Relaxed structures from a DFT study of the etch step (*O)SiF3 + H(g) → *OH + SiF3(g) (H• breaking the last Si-O back bond, from the O side; once the site has reacted with 2 HF) on α-cristobalite SiO2(101) with 4.9 F per nm²

They can include metastable forms, forms that only their symmetry keeps from distorting, and reference structures, such as a clean host or a free molecule. Many lattices were held, and may come from another functional. Learned potentials proposed many of the starting structures, and made any amorphous part.

A slab (10 F, 10 H, 56 O and 32 Si atoms), relaxed in r2SCAN+rVV10 with the first 40 atoms held:
108
Lattice="12.8567 0 0 -2.0524 12.6918 0 0 0 22.5" pbc="T T F"
H 7.08 2.814 6
H 3.353 5.987 6
H -0.375 9.16 6
H 8.755 12.333 6
H 1.73 0.184 6.474
H 10.859 3.357 6.474
H 7.132 6.53 6.474
H 3.405 9.703 6.474
O 5.86 1.102 7.332
O 2.133 4.275 7.332
O 11.262 7.448 7.332
O 7.535 10.621 7.332
Si 6.589 2.542 7.355
Si 2.862 5.715 7.355
Si -0.866 8.888 7.355
Si 8.264 12.061 7.355
Si 2.254 0.295 7.843
O 9.267 0.518 7.774
Si 11.383 3.467 7.843
O 5.539 3.691 7.774
Si 7.656 6.64 7.843
O 1.812 6.864 7.774
Si 3.929 9.813 7.843
O 10.941 10.037 7.774
O 0 2.816 7.898
O 9.129 5.989 7.898
O 5.402 9.162 7.898
O 1.675 12.335 7.898
Si 5.232 0.017 8.345
O 2.383 1.84 8.29
Si 1.505 3.19 8.345
O 11.512 5.013 8.29
Si 10.634 6.363 8.345
O 7.785 8.186 8.29
Si 6.907 9.536 8.345
O 4.058 11.358 8.29
O 7.806 2.577 8.414
O 4.078 5.75 8.414
O 0.351 8.923 8.414
O 9.481 12.096 8.414
Si 9.1 1.716 8.847
Si 5.377 4.891 8.848
Si 1.651 8.066 8.844
Si 10.78 11.238 8.845
O 10.407 2.669 8.87
O 6.682 5.845 8.867
O 2.956 9.019 8.867
O -0.775 12.196 8.867
O 5.252 0.655 9.827
O 1.551 3.844 9.822
O 10.668 7.003 9.83
O 6.934 10.181 9.826
O 8.889 1.119 10.34
O 5.184 4.297 10.337
O 1.455 7.472 10.331
O 10.589 10.641 10.331
Si 4.702 0.378 11.323
O 0.341 2.118 11.336
Si 1.038 3.573 11.326
O 9.391 5.31 11.341
Si 10.137 6.743 11.331
O 5.812 8.293 11.253
Si 6.382 9.812 11.294
O 1.93 11.616 11.309
O 3.586 1.484 11.726
O -0.033 4.705 11.744
O 5.195 10.854 11.655
O 11.076 0.629 11.757
Si 9.608 1.289 11.773
O 7.306 3.757 11.842
Si 5.816 4.381 11.825
O 3.575 6.968 11.839
Si 2.099 7.623 11.808
O 9.095 7.901 11.751
Si -1.64 10.79 11.815
O -0.18 10.104 11.88
H 6.764 0.227 12.148
O 9.732 2.844 12.185
O 2.241 9.175 12.233
O -1.457 12.343 12.224
Si 12.561 0.984 12.276
Si 8.8 4.155 12.289
O 5.929 5.914 12.325
Si 5.092 7.28 12.276
Si 1.328 10.501 12.296
O 5.884 0.525 12.41
O 2.267 3.643 12.367
O 11.371 6.783 12.369
O 7.586 9.946 12.371
H 4.824 10.771 12.543
Si 3.509 2.699 12.786
O 4.866 3.559 12.824
Si -0.189 5.924 12.793
O 1.129 6.846 12.833
Si 8.905 9.117 12.798
O 10.208 10.058 12.835
O 8.714 0.499 12.873
F 5.102 7.959 13.7
F 12.496 1.521 13.755
F 8.813 4.666 13.776
F 1.352 11.056 13.769
F 3.251 2.137 14.227
F -0.415 5.352 14.236
F 8.685 8.544 14.241
Si 6.75 12.529 14.331
F 5.678 11.386 14.427
F 8.172 11.923 14.586
F 8.5 0.895 15.437

A slab (10 F, 11 H, 56 O and 32 Si atoms, net moment 1 μB), relaxed in r2SCAN+rVV10 with the first 40 atoms held:
109
Lattice="12.8567 0 0 -2.0524 12.6918 0 0 0 22.5" pbc="T T F"
H 7.08 2.814 6
H 3.353 5.987 6
H -0.375 9.16 6
H 8.755 12.333 6
H 1.73 0.184 6.474
H 10.859 3.357 6.474
H 7.132 6.53 6.474
H 3.405 9.703 6.474
O 5.86 1.102 7.332
O 2.133 4.275 7.332
O 11.262 7.448 7.332
O 7.535 10.621 7.332
Si 6.589 2.542 7.355
Si 2.862 5.715 7.355
Si -0.866 8.888 7.355
Si 8.264 12.061 7.355
Si 2.254 0.295 7.843
O 9.267 0.518 7.774
Si 11.383 3.467 7.843
O 5.539 3.691 7.774
Si 7.656 6.64 7.843
O 1.812 6.864 7.774
Si 3.929 9.813 7.843
O 10.941 10.037 7.774
O 0 2.816 7.898
O 9.129 5.989 7.898
O 5.402 9.162 7.898
O 1.675 12.335 7.898
Si 5.232 0.017 8.345
O 2.383 1.84 8.29
Si 1.505 3.19 8.345
O 11.512 5.013 8.29
Si 10.634 6.363 8.345
O 7.785 8.186 8.29
Si 6.907 9.536 8.345
O 4.058 11.358 8.29
O 7.806 2.577 8.414
O 4.078 5.75 8.414
O 0.351 8.923 8.414
O 9.481 12.096 8.414
Si 9.099 1.716 8.848
Si 5.377 4.89 8.849
Si 1.65 8.065 8.844
Si 10.78 11.238 8.845
O 10.407 2.669 8.87
O 6.682 5.845 8.866
O 2.955 9.019 8.866
O -0.775 12.195 8.867
O 5.25 0.659 9.824
O 1.556 3.845 9.821
O 10.67 7.004 9.829
O 6.928 10.186 9.825
O 8.888 1.119 10.342
O 5.19 4.296 10.339
O 1.457 7.469 10.33
O 10.588 10.637 10.33
O 5.826 8.284 11.243
Si 4.711 0.37 11.321
O 0.376 2.104 11.338
Si 1.057 3.566 11.328
O 9.412 5.294 11.332
Si 10.15 6.731 11.331
Si 6.395 9.803 11.296
O 1.942 11.606 11.298
O 11.096 0.631 11.719
O 3.6 1.472 11.742
O 5.211 10.839 11.693
Si 9.624 1.284 11.766
O 7.32 3.754 11.836
Si 5.83 4.376 11.826
O -0.021 4.688 11.752
O 3.586 6.962 11.826
Si 2.108 7.615 11.804
O 9.101 7.877 11.764
Si -1.631 10.776 11.811
O -0.168 10.095 11.861
H 6.768 0.16 12.138
O 9.746 2.836 12.187
O 2.251 9.167 12.231
O -1.451 12.328 12.228
Si 12.574 0.974 12.266
Si 8.814 4.147 12.285
O 5.939 5.909 12.327
Si 5.102 7.274 12.268
Si 1.337 10.493 12.286
O 5.905 0.512 12.394
O 2.292 3.644 12.362
O 11.389 6.773 12.364
O 7.606 9.933 12.362
H 4.849 10.73 12.582
Si 3.526 2.695 12.793
O 4.886 3.549 12.83
Si -0.175 5.913 12.794
O 1.145 6.833 12.83
Si 8.919 9.102 12.802
O 10.23 10.031 12.832
O 8.759 0.486 12.884
F 12.484 1.508 13.745
F 5.107 7.963 13.688
F 8.825 4.667 13.77
F 1.352 11.049 13.758
F 3.255 2.145 14.237
F -0.402 5.349 14.24
F 8.691 8.543 14.249
Si 6.88 12.51 14.332
F 5.773 11.41 14.505
F 8.292 11.842 14.476
H 6.053 1.445 14.949
F 8.781 0.88 15.466

A slab (10 F, 11 H, 56 O and 32 Si atoms, net moment 1 μB), relaxed in r2SCAN+rVV10 with the first 40 atoms held:
109
Lattice="12.8567 0 0 -2.0524 12.6918 0 0 0 22.5" pbc="T T F"
H 7.08 2.814 6
H 3.353 5.987 6
H -0.375 9.16 6
H 8.755 12.333 6
H 1.73 0.184 6.474
H 10.859 3.357 6.474
H 7.132 6.53 6.474
H 3.405 9.703 6.474
O 5.86 1.102 7.332
O 2.133 4.275 7.332
O 11.262 7.448 7.332
O 7.535 10.621 7.332
Si 6.589 2.542 7.355
Si 2.862 5.715 7.355
Si -0.866 8.888 7.355
Si 8.264 12.061 7.355
Si 2.254 0.295 7.843
O 9.267 0.518 7.774
Si 11.383 3.467 7.843
O 5.539 3.691 7.774
Si 7.656 6.64 7.843
O 1.812 6.864 7.774
Si 3.929 9.813 7.843
O 10.941 10.037 7.774
O 0 2.816 7.898
O 9.129 5.989 7.898
O 5.402 9.162 7.898
O 1.675 12.335 7.898
Si 5.232 0.017 8.345
O 2.383 1.84 8.29
Si 1.505 3.19 8.345
O 11.512 5.013 8.29
Si 10.634 6.363 8.345
O 7.785 8.186 8.29
Si 6.907 9.536 8.345
O 4.058 11.358 8.29
O 7.806 2.577 8.414
O 4.078 5.75 8.414
O 0.351 8.923 8.414
O 9.481 12.096 8.414
Si 5.378 4.89 8.848
Si 1.65 8.065 8.844
Si 10.779 11.237 8.848
Si 9.103 1.716 8.85
O 10.408 2.673 8.866
O 6.682 5.846 8.866
O 2.955 9.02 8.868
O -0.774 12.193 8.868
O 5.238 0.679 9.815
O 1.55 3.811 9.836
O 10.693 7.012 9.825
O 6.884 10.193 9.831
O 8.912 1.115 10.337
O 5.195 4.29 10.338
O 1.464 7.459 10.328
O 10.581 10.638 10.334
O 5.898 8.221 11.205
O 1.977 11.531 11.205
Si 4.755 0.285 11.305
O 0.335 2.036 11.322
Si 1.054 3.481 11.336
O 9.445 5.262 11.272
Si 10.194 6.689 11.324
Si 6.465 9.738 11.319
O 11.039 0.578 11.841
Si 9.586 1.273 11.802
O 3.703 1.373 11.849
O 7.342 3.731 11.816
Si 5.85 4.354 11.817
O 0 4.606 11.801
O 3.621 6.955 11.793
Si 2.131 7.581 11.798
O 9.141 7.801 11.809
O -0.146 10.089 11.816
Si -1.617 10.753 11.81
O 5.298 10.676 11.969
H 4.513 12.1 12.049
O 9.784 2.84 12.162
Si 8.844 4.137 12.249
Si 5.136 7.253 12.247
Si 1.36 10.464 12.243
O 6.044 0.217 12.284
Si 12.54 0.937 12.305
O 5.952 5.876 12.342
O 2.247 9.124 12.254
O 7.705 9.871 12.334
O -1.474 12.295 12.263
O 2.307 3.523 12.354
O 11.438 6.713 12.351
H 7.677 0.713 12.819
Si 3.568 2.642 12.832
O 4.923 3.506 12.821
Si -0.135 5.857 12.809
O 1.197 6.759 12.82
Si 8.988 9.041 12.829
O 10.309 9.95 12.844
O 8.64 0.557 12.911
H 5.424 10.722 12.937
F 8.845 4.69 13.723
F 5.145 7.957 13.658
F 1.38 11.096 13.685
F 12.538 1.522 13.766
F 3.319 2.155 14.3
F -0.367 5.338 14.27
F 8.737 8.516 14.284
F 8.431 11.807 14.471
F 5.956 11.154 14.601
Si 7.056 12.18 15.174
F 7.219 11.757 16.693

A slab (10 F, 11 H, 56 O and 32 Si atoms, net moment 1 μB), relaxed in r2SCAN+rVV10 with the first 40 atoms held:
109
Lattice="12.8567 0 0 -2.0524 12.6918 0 0 0 22.5" pbc="T T F"
H 7.08 2.814 6
H 3.353 5.987 6
H -0.375 9.16 6
H 8.755 12.333 6
H 1.73 0.184 6.474
H 10.859 3.357 6.474
H 7.132 6.53 6.474
H 3.405 9.703 6.474
O 5.86 1.102 7.332
O 2.133 4.275 7.332
O 11.262 7.448 7.332
O 7.535 10.621 7.332
Si 6.589 2.542 7.355
Si 2.862 5.715 7.355
Si -0.866 8.888 7.355
Si 8.264 12.061 7.355
Si 2.254 0.295 7.843
O 9.267 0.518 7.774
Si 11.383 3.467 7.843
O 5.539 3.691 7.774
Si 7.656 6.64 7.843
O 1.812 6.864 7.774
Si 3.929 9.813 7.843
O 10.941 10.037 7.774
O 0 2.816 7.898
O 9.129 5.989 7.898
O 5.402 9.162 7.898
O 1.675 12.335 7.898
Si 5.232 0.017 8.345
O 2.383 1.84 8.29
Si 1.505 3.19 8.345
O 11.512 5.013 8.29
Si 10.634 6.363 8.345
O 7.785 8.186 8.29
Si 6.907 9.536 8.345
O 4.058 11.358 8.29
O 7.806 2.577 8.414
O 4.078 5.75 8.414
O 0.351 8.923 8.414
O 9.481 12.096 8.414
Si 9.1 1.716 8.847
Si 5.377 4.891 8.848
Si 1.651 8.066 8.844
Si 10.78 11.238 8.845
O 10.407 2.67 8.87
O 6.682 5.845 8.867
O 2.955 9.019 8.867
O -0.775 12.195 8.867
O 5.251 0.656 9.826
O 1.551 3.843 9.823
O 10.667 7.002 9.83
O 6.935 10.182 9.826
O 8.89 1.118 10.339
O 5.185 4.297 10.337
O 1.457 7.473 10.332
O 10.587 10.639 10.331
O 5.825 8.285 11.248
Si 4.702 0.373 11.321
O 0.353 2.111 11.338
Si 1.045 3.569 11.328
O 9.404 5.301 11.343
Si 10.143 6.737 11.333
Si 6.388 9.806 11.293
O 1.928 11.611 11.302
O 11.083 0.627 11.746
O 3.589 1.478 11.729
O 5.196 10.841 11.661
Si 9.612 1.281 11.771
O 7.312 3.756 11.834
Si 5.821 4.378 11.824
O -0.028 4.697 11.751
O 3.581 6.969 11.834
Si 2.104 7.621 11.808
O 9.097 7.889 11.758
Si -1.639 10.783 11.814
O -0.178 10.096 11.872
H 6.762 0.202 12.137
O 9.734 2.835 12.191
O 2.243 9.173 12.237
O -1.455 12.335 12.227
Si 12.566 0.979 12.274
Si 8.804 4.148 12.289
O 5.932 5.909 12.328
Si 5.099 7.277 12.273
Si 1.328 10.497 12.291
O 5.888 0.513 12.405
O 2.277 3.641 12.367
O 11.381 6.781 12.367
O 7.593 9.942 12.369
H 4.835 10.759 12.553
Si 3.516 2.695 12.788
O 4.875 3.551 12.824
Si -0.182 5.92 12.795
O 1.138 6.839 12.833
Si 8.908 9.11 12.8
O 10.214 10.048 12.835
O 8.723 0.483 12.868
F 5.108 7.962 13.695
F 12.493 1.514 13.753
F 8.81 4.66 13.776
F 1.342 11.057 13.763
F 3.256 2.135 14.23
F -0.409 5.354 14.239
F 8.685 8.542 14.245
Si 6.754 12.522 14.329
F 5.695 11.366 14.425
F 8.18 11.929 14.595
H 5.212 0.099 15.349
F 8.487 0.89 15.429

A slab (7 F, 11 H, 56 O and 31 Si atoms), relaxed in r2SCAN+rVV10 with the first 40 atoms held:
105
Lattice="12.8567 0 0 -2.0524 12.6918 0 0 0 22.5" pbc="T T F"
H 7.08 2.814 6
H 3.353 5.987 6
H -0.375 9.16 6
H 8.755 12.333 6
H 1.73 0.184 6.474
H 10.859 3.357 6.474
H 7.132 6.53 6.474
H 3.405 9.703 6.474
O 5.86 1.102 7.332
O 2.133 4.275 7.332
O 11.262 7.448 7.332
O 7.535 10.621 7.332
Si 6.589 2.542 7.355
Si 2.862 5.715 7.355
Si -0.866 8.888 7.355
Si 8.264 12.061 7.355
Si 2.254 0.295 7.843
O 9.267 0.518 7.774
Si 11.383 3.467 7.843
O 5.539 3.691 7.774
Si 7.656 6.64 7.843
O 1.812 6.864 7.774
Si 3.929 9.813 7.843
O 10.941 10.037 7.774
O 0 2.816 7.898
O 9.129 5.989 7.898
O 5.402 9.162 7.898
O 1.675 12.335 7.898
Si 5.232 0.017 8.345
O 2.383 1.84 8.29
Si 1.505 3.19 8.345
O 11.512 5.013 8.29
Si 10.634 6.363 8.345
O 7.785 8.186 8.29
Si 6.907 9.536 8.345
O 4.058 11.358 8.29
O 7.806 2.577 8.414
O 4.078 5.75 8.414
O 0.351 8.923 8.414
O 9.481 12.096 8.414
Si 5.377 4.893 8.845
Si 1.65 8.066 8.844
Si 10.779 11.238 8.846
Si 9.101 1.715 8.851
O 10.407 2.667 8.866
O 6.68 5.849 8.865
O 2.955 9.02 8.865
O -0.774 12.193 8.864
O 5.273 0.631 9.844
O 1.531 3.84 9.824
O 10.668 7.029 9.818
O 6.993 10.136 9.836
O 8.881 1.1 10.339
O 5.178 4.307 10.333
O 1.444 7.476 10.33
O 10.57 10.661 10.337
H 5.576 12.011 10.962
Si 4.637 0.435 11.323
O 0.13 2.235 11.322
Si 0.93 3.638 11.307
O 9.153 5.513 11.29
Si 10.036 6.865 11.292
Si 6.318 9.979 11.294
O 1.749 11.737 11.301
O 5.486 8.6 11.387
O 5.28 11.224 11.444
O 3.662 1.679 11.649
O 9.071 8.109 11.636
O -0.077 4.848 11.659
Si 9.474 1.443 11.829
Si 5.745 4.532 11.832
Si 1.997 7.703 11.833
Si -1.733 10.899 11.839
O 10.912 0.726 11.988
O 9.696 3.045 11.955
O 7.207 3.859 11.978
O 3.453 7.024 11.989
O -0.288 10.197 11.995
O 5.889 6.107 12.172
O 2.149 9.276 12.17
O -1.563 12.471 12.166
Si 12.44 1.099 12.323
Si 8.734 4.298 12.252
Si 4.971 7.416 12.349
Si 1.238 10.595 12.315
O 2.126 3.659 12.391
O 11.214 6.815 12.392
O 7.467 10.025 12.421
O 5.78 0.421 12.476
H 4.244 12.283 12.48
Si 3.454 2.828 12.767
O 4.726 3.811 12.849
Si -0.302 6.003 12.767
O 0.961 6.998 12.843
Si 8.823 9.229 12.775
H 7.543 1.072 12.919
O 10.076 10.233 12.865
O 8.491 0.868 12.956
F 8.9 4.755 13.748
F 12.566 1.634 13.797
F 5.069 7.912 13.839
F 1.364 11.136 13.787
F 3.26 2.173 14.178
F -0.487 5.354 14.182
F 8.65 8.535 14.17

A slab (7 F, 11 H, 56 O and 31 Si atoms), relaxed in r2SCAN+rVV10 with the first 40 atoms held:
105
Lattice="12.8567 0 0 -2.0524 12.6918 0 0 0 22.5" pbc="T T F"
H 7.08 2.814 6
H 3.353 5.987 6
H -0.375 9.16 6
H 8.755 12.333 6
H 1.73 0.184 6.474
H 10.859 3.357 6.474
H 7.132 6.53 6.474
H 3.405 9.703 6.474
O 5.86 1.102 7.332
O 2.133 4.275 7.332
O 11.262 7.448 7.332
O 7.535 10.621 7.332
Si 6.589 2.542 7.355
Si 2.862 5.715 7.355
Si -0.866 8.888 7.355
Si 8.264 12.061 7.355
Si 2.254 0.295 7.843
O 9.267 0.518 7.774
Si 11.383 3.467 7.843
O 5.539 3.691 7.774
Si 7.656 6.64 7.843
O 1.812 6.864 7.774
Si 3.929 9.813 7.843
O 10.941 10.037 7.774
O 0 2.816 7.898
O 9.129 5.989 7.898
O 5.402 9.162 7.898
O 1.675 12.335 7.898
Si 5.232 0.017 8.345
O 2.383 1.84 8.29
Si 1.505 3.19 8.345
O 11.512 5.013 8.29
Si 10.634 6.363 8.345
O 7.785 8.186 8.29
Si 6.907 9.536 8.345
O 4.058 11.358 8.29
O 7.806 2.577 8.414
O 4.078 5.75 8.414
O 0.351 8.923 8.414
O 9.481 12.096 8.414
Si 5.378 4.89 8.848
Si 1.65 8.066 8.841
Si 10.779 11.239 8.844
Si 9.102 1.714 8.854
O 10.406 2.673 8.862
O 6.68 5.846 8.867
O 2.957 9.021 8.875
O -0.773 12.193 8.867
O 5.244 0.651 9.829
O 1.545 3.832 9.828
O 10.671 7.015 9.825
O 6.916 10.163 9.836
O 8.909 1.114 10.337
O 5.18 4.294 10.338
O 1.455 7.466 10.327
O 10.587 10.637 10.328
O 5.765 8.263 11.24
Si 4.703 0.347 11.322
O 0.238 2.15 11.328
Si 1.001 3.572 11.324
O 9.295 5.386 11.314
Si 10.099 6.785 11.316
Si 6.331 9.784 11.292
O 1.889 11.602 11.269
O -0.019 4.753 11.732
O 9.09 7.979 11.709
H 4.215 10.232 11.709
O 5.049 10.724 11.679
Si 9.54 1.324 11.82
O 3.635 1.475 11.755
Si 5.806 4.37 11.828
Si 2.075 7.631 11.81
Si -1.68 10.825 11.821
O 10.999 0.626 11.891
O 7.291 3.739 11.862
O 3.542 6.96 11.882
O -0.226 10.114 11.927
O 9.761 2.918 12.078
O 2.246 9.205 12.182
H 4.469 12.264 12.248
O -1.485 12.384 12.19
Si 12.503 1.011 12.302
Si 8.793 4.184 12.257
O 5.915 5.9 12.334
Si 5.072 7.258 12.295
Si 1.291 10.511 12.289
O 5.918 0.335 12.389
O 2.232 3.595 12.369
O 11.318 6.783 12.375
O 7.512 9.962 12.371
Si 3.494 2.692 12.803
O 4.846 3.56 12.831
Si -0.222 5.953 12.791
O 1.072 6.915 12.841
Si 8.856 9.165 12.782
O 10.138 10.136 12.841
O 8.616 0.644 12.942
H 7.683 0.9 12.983
F 5.102 7.941 13.713
F 12.563 1.55 13.779
F 8.826 4.68 13.751
F 1.368 11.067 13.757
F 3.246 2.135 14.246
F -0.426 5.368 14.231
F 8.653 8.553 14.211

A slab (7 F, 11 H, 56 O and 31 Si atoms), relaxed in r2SCAN+rVV10 with the first 40 atoms held:
105
Lattice="12.8567 0 0 -2.0524 12.6918 0 0 0 22.5" pbc="T T F"
H 7.08 2.814 6
H 3.353 5.987 6
H -0.375 9.16 6
H 8.755 12.333 6
H 1.73 0.184 6.474
H 10.859 3.357 6.474
H 7.132 6.53 6.474
H 3.405 9.703 6.474
O 5.86 1.102 7.332
O 2.133 4.275 7.332
O 11.262 7.448 7.332
O 7.535 10.621 7.332
Si 6.589 2.542 7.355
Si 2.862 5.715 7.355
Si -0.866 8.888 7.355
Si 8.264 12.061 7.355
Si 2.254 0.294 7.843
O 9.266 0.518 7.774
Si 11.383 3.467 7.843
O 5.539 3.691 7.774
Si 7.656 6.64 7.843
O 1.812 6.864 7.774
Si 3.929 9.813 7.843
O 10.942 10.037 7.774
O 0 2.816 7.898
O 9.129 5.989 7.898
O 5.402 9.162 7.898
O 1.675 12.335 7.898
Si 5.232 0.017 8.345
O 2.383 1.84 8.29
Si 1.505 3.19 8.345
O 11.512 5.013 8.29
Si 10.634 6.363 8.345
O 7.785 8.186 8.29
Si 6.907 9.536 8.345
O 4.058 11.358 8.29
O 7.806 2.577 8.414
O 4.078 5.75 8.414
O 0.351 8.923 8.414
O 9.48 12.096 8.414
Si 9.102 1.718 8.844
Si 5.377 4.893 8.845
Si 1.651 8.066 8.844
Si 10.779 11.238 8.845
O 10.408 2.672 8.868
O 6.683 5.844 8.868
O 2.956 9.017 8.868
O -0.775 12.194 8.867
O 5.271 0.641 9.839
O 1.533 3.833 9.828
O 10.663 7.006 9.829
O 6.953 10.157 9.831
O 8.899 1.131 10.337
O 5.17 4.3 10.331
O 1.444 7.472 10.33
O 10.578 10.647 10.332
Si 4.658 0.39 11.314
O 0.19 2.17 11.324
Si 0.964 3.59 11.315
O 9.281 5.392 11.338
Si 10.086 6.794 11.319
O 5.737 8.348 11.277
Si 6.332 9.862 11.291
O 1.835 11.655 11.303
O 5.157 10.934 11.523
O 3.549 1.542 11.622
O -0.071 4.766 11.7
O 9.075 7.991 11.701
Si 9.522 1.355 11.802
Si 5.765 4.41 11.83
Si 2.053 7.652 11.817
Si -1.693 10.837 11.827
O 10.965 0.648 11.942
O 7.251 3.771 11.889
O 3.524 6.991 11.892
O -0.243 10.139 11.948
O 9.713 2.927 12.145
O 2.186 9.209 12.218
O -1.518 12.401 12.196
Si 12.488 1.031 12.31
Si 8.749 4.211 12.286
O 5.887 5.946 12.311
Si 5.048 7.316 12.299
Si 1.28 10.535 12.31
H 6.684 0.656 12.399
O 2.172 3.621 12.385
O 11.298 6.801 12.386
O 7.506 9.979 12.404
H 4.882 11.225 12.396
O 5.741 0.442 12.503
Si 3.451 2.7 12.741
O 8.439 0.677 12.817
O 4.787 3.595 12.813
Si -0.244 5.956 12.779
O 1.06 6.895 12.837
Si 8.847 9.168 12.783
O 10.123 10.147 12.847
F 5.085 7.951 13.743
H 8.618 0.709 13.761
F 12.545 1.57 13.79
F 8.786 4.701 13.783
F 1.349 11.086 13.783
F 3.226 2.072 14.162
F -0.454 5.346 14.211
F 8.661 8.544 14.213

A slab (7 F, 11 H, 56 O and 31 Si atoms), relaxed in r2SCAN+rVV10 with the first 40 atoms held:
105
Lattice="12.8567 0 0 -2.0524 12.6918 0 0 0 22.5" pbc="T T F"
H 7.08 2.814 6
H 3.353 5.987 6
H -0.375 9.16 6
H 8.755 12.333 6
H 1.73 0.184 6.474
H 10.859 3.357 6.474
H 7.132 6.53 6.474
H 3.405 9.703 6.474
O 5.86 1.102 7.332
O 2.133 4.275 7.332
O 11.262 7.448 7.332
O 7.535 10.621 7.332
Si 6.589 2.542 7.355
Si 2.862 5.715 7.355
Si -0.866 8.888 7.355
Si 8.264 12.061 7.355
Si 2.254 0.295 7.843
O 9.267 0.518 7.774
Si 11.383 3.467 7.843
O 5.539 3.691 7.774
Si 7.656 6.64 7.843
O 1.812 6.864 7.774
Si 3.929 9.813 7.843
O 10.941 10.037 7.774
O 0 2.816 7.898
O 9.129 5.989 7.898
O 5.402 9.162 7.898
O 1.675 12.335 7.898
Si 5.232 0.017 8.345
O 2.383 1.84 8.29
Si 1.505 3.19 8.345
O 11.512 5.013 8.29
Si 10.634 6.363 8.345
O 7.785 8.186 8.29
Si 6.907 9.536 8.345
O 4.058 11.358 8.29
O 7.806 2.577 8.414
O 4.078 5.75 8.414
O 0.351 8.923 8.414
O 9.481 12.096 8.414
Si 5.378 4.891 8.847
Si 1.65 8.065 8.843
Si 10.779 11.238 8.846
Si 9.102 1.714 8.856
O 10.407 2.672 8.864
O 6.681 5.847 8.866
O 2.956 9.019 8.869
O -0.774 12.193 8.868
O 5.23 0.676 9.815
O 1.549 3.817 9.834
O 10.7 7.011 9.824
O 6.9 10.186 9.835
O 8.912 1.112 10.342
O 5.189 4.297 10.338
O 1.455 7.464 10.327
O 10.579 10.637 10.332
O 5.846 8.258 11.218
O 1.94 11.561 11.224
Si 4.715 0.319 11.305
O 0.292 2.069 11.31
Si 1.025 3.507 11.327
O 9.407 5.286 11.269
Si 10.173 6.705 11.315
Si 6.446 9.761 11.321
Si 9.556 1.275 11.826
O 3.649 1.414 11.811
O 7.317 3.748 11.843
Si 5.828 4.372 11.823
O -0.026 4.647 11.769
O 3.59 6.962 11.817
Si 2.105 7.598 11.802
O 9.13 7.846 11.759
O -0.171 10.099 11.849
Si -1.636 10.775 11.811
O 11.018 0.583 11.87
O 5.29 10.752 11.916
H 4.551 12.296 12.02
O 9.761 2.855 12.146
Si 8.827 4.151 12.25
O 2.23 9.145 12.246
O -1.483 12.323 12.239
O 5.985 0.311 12.308
Si 12.522 0.96 12.298
O 5.931 5.898 12.339
Si 5.106 7.271 12.256
Si 1.339 10.483 12.257
O 2.261 3.551 12.367
O 11.395 6.729 12.368
O 7.657 9.87 12.379
Si 3.528 2.666 12.819
O 4.88 3.535 12.818
Si -0.166 5.876 12.802
O 1.157 6.793 12.824
Si 8.969 9.049 12.817
O 10.26 10.002 12.847
O 8.641 0.563 12.943
H 5.384 10.821 12.877
H 7.715 0.846 12.994
F 8.848 4.711 13.722
F 5.122 7.973 13.671
F 1.374 11.099 13.705
F 12.554 1.535 13.763
F 3.293 2.154 14.282
F -0.382 5.331 14.256
F 8.758 8.477 14.261
